Relaxed structures: Fm-3m Al(100) on F-43m TmNiSb(100)

5 cells of Al(100) on 2 of TmNiSb(100), with [031] along [001]; the film is strained by −0.9% and −0.9% in the plane and +1.1% along its normal. The learned potential PET-MAD placed the film on the substrate, for up to three pairs of terminations. DFT then relaxed up to 6 Å on each side of the interface, with the rest of the substrate held and the rest of the film rigid, and the same atoms of each slab alone.

The interface (Al30Ni16Sb16Tm16), relaxed in r2SCAN+rVV10:
78
Lattice="4.4076 4.4076 0 -4.4076 4.4076 0 0 0 50.4" pbc="T T F"
Ni 0.001 6.614 7.076
Tm -2.122 2.207 8.296
Tm 2.119 2.208 8.296
Sb -0.003 4.422 8.269
Sb -0.002 8.805 8.266
Ni -2.203 4.411 9.884
Ni 2.203 4.41 9.885
Sb -2.198 2.204 11.453
Sb 2.193 2.205 11.454
Tm -0.001 4.415 11.457
Tm -0.001 8.809 11.457
Ni 0 2.204 13.048
Ni 0 6.611 13.048
Sb 0 0 14.606
Tm -2.204 2.204 14.606
Tm 2.204 2.204 14.606
Sb 0 4.408 14.606
Ni -2.204 4.408 16.165
Ni 2.204 4.408 16.165
Tm 0 0 17.723
Sb -2.204 2.204 17.723
Sb 2.204 2.204 17.723
Tm 0 4.408 17.723
Ni 0 2.204 19.281
Ni 0 6.611 19.281
Sb 0 0 20.839
Tm -2.204 2.204 20.839
Tm 2.204 2.204 20.839
Sb 0 4.408 20.839
Ni -2.204 4.408 22.398
Ni 2.204 4.408 22.398
Tm 0 0 23.956
Sb -2.204 2.204 23.956
Sb 2.204 2.204 23.956
Tm 0 4.408 23.956
Ni 0 2.204 25.514
Ni 0 6.611 25.514
Tm -2.195 2.205 27.046
Tm 2.195 2.202 27.046
Sb 0 4.424 27.109
Sb 0.001 8.798 27.109
Ni 2.205 4.407 28.638
Ni -2.203 4.407 28.653
Sb -2.054 2.219 30.093
Sb 2.056 2.187 30.093
Tm 0.047 4.633 30.346
Tm -0.045 8.587 30.347
Ni 0.002 2.203 31.726
Al 1.764 3.131 33.062
Al 2.65 5.681 33.063
Al 0.004 6.61 33.066
Al -0.876 3.946 33.199
Al -3.524 4.866 33.199
Al -2.635 3.049 35.133
Al -1.764 5.763 35.133
Al 0.004 2.202 35.2
Al 3.546 3.97 35.165
Al 0.869 4.842 35.164
Al 1.763 3.084 37.177
Al -0.872 3.981 37.176
Al -3.527 4.83 37.175
Al 2.653 5.728 37.177
Al 0.004 6.609 37.186
Al 0.004 2.202 39.195
Al -2.64 3.083 39.195
Al 3.53 3.965 39.195
Al 0.886 4.847 39.195
Al -1.759 5.728 39.195
Al 1.766 3.083 41.224
Al -0.879 3.965 41.224
Al -3.523 4.847 41.224
Al 2.647 5.728 41.224
Al 0.003 6.61 41.224
Al 0.004 2.2 43.268
Al -2.641 3.082 43.268
Al 3.53 3.963 43.268
Al 0.885 4.845 43.268
Al -1.76 5.726 43.268

The strained slab of Fm-3m Al(100) alone (Al30), relaxed in r2SCAN+rVV10:
30
Lattice="4.4076 4.4076 0 -4.4076 4.4076 0 0 0 24" pbc="T T F"
Al 1.771 3.085 7.066
Al -0.873 3.966 7.066
Al -3.518 4.848 7.066
Al 2.653 5.729 7.066
Al 0.008 6.611 7.066
Al 0.008 2.203 9.067
Al -2.636 3.085 9.067
Al 3.534 3.966 9.067
Al 0.89 4.848 9.067
Al -1.755 5.729 9.067
Al 1.771 3.085 11.044
Al -0.873 3.966 11.044
Al -3.518 4.848 11.044
Al 2.653 5.729 11.044
Al 0.008 6.611 11.044
Al 0.008 2.203 13.015
Al -2.637 3.085 13.015
Al 3.534 3.966 13.015
Al 0.889 4.848 13.015
Al -1.755 5.729 13.015
Al 1.77 3.085 15.044
Al -0.875 3.966 15.044
Al -3.52 4.848 15.044
Al 2.651 5.729 15.044
Al 0.007 6.611 15.044
Al 0.007 2.201 17.087
Al -2.637 3.083 17.087
Al 3.533 3.964 17.087
Al 0.889 4.846 17.087
Al -1.756 5.727 17.087
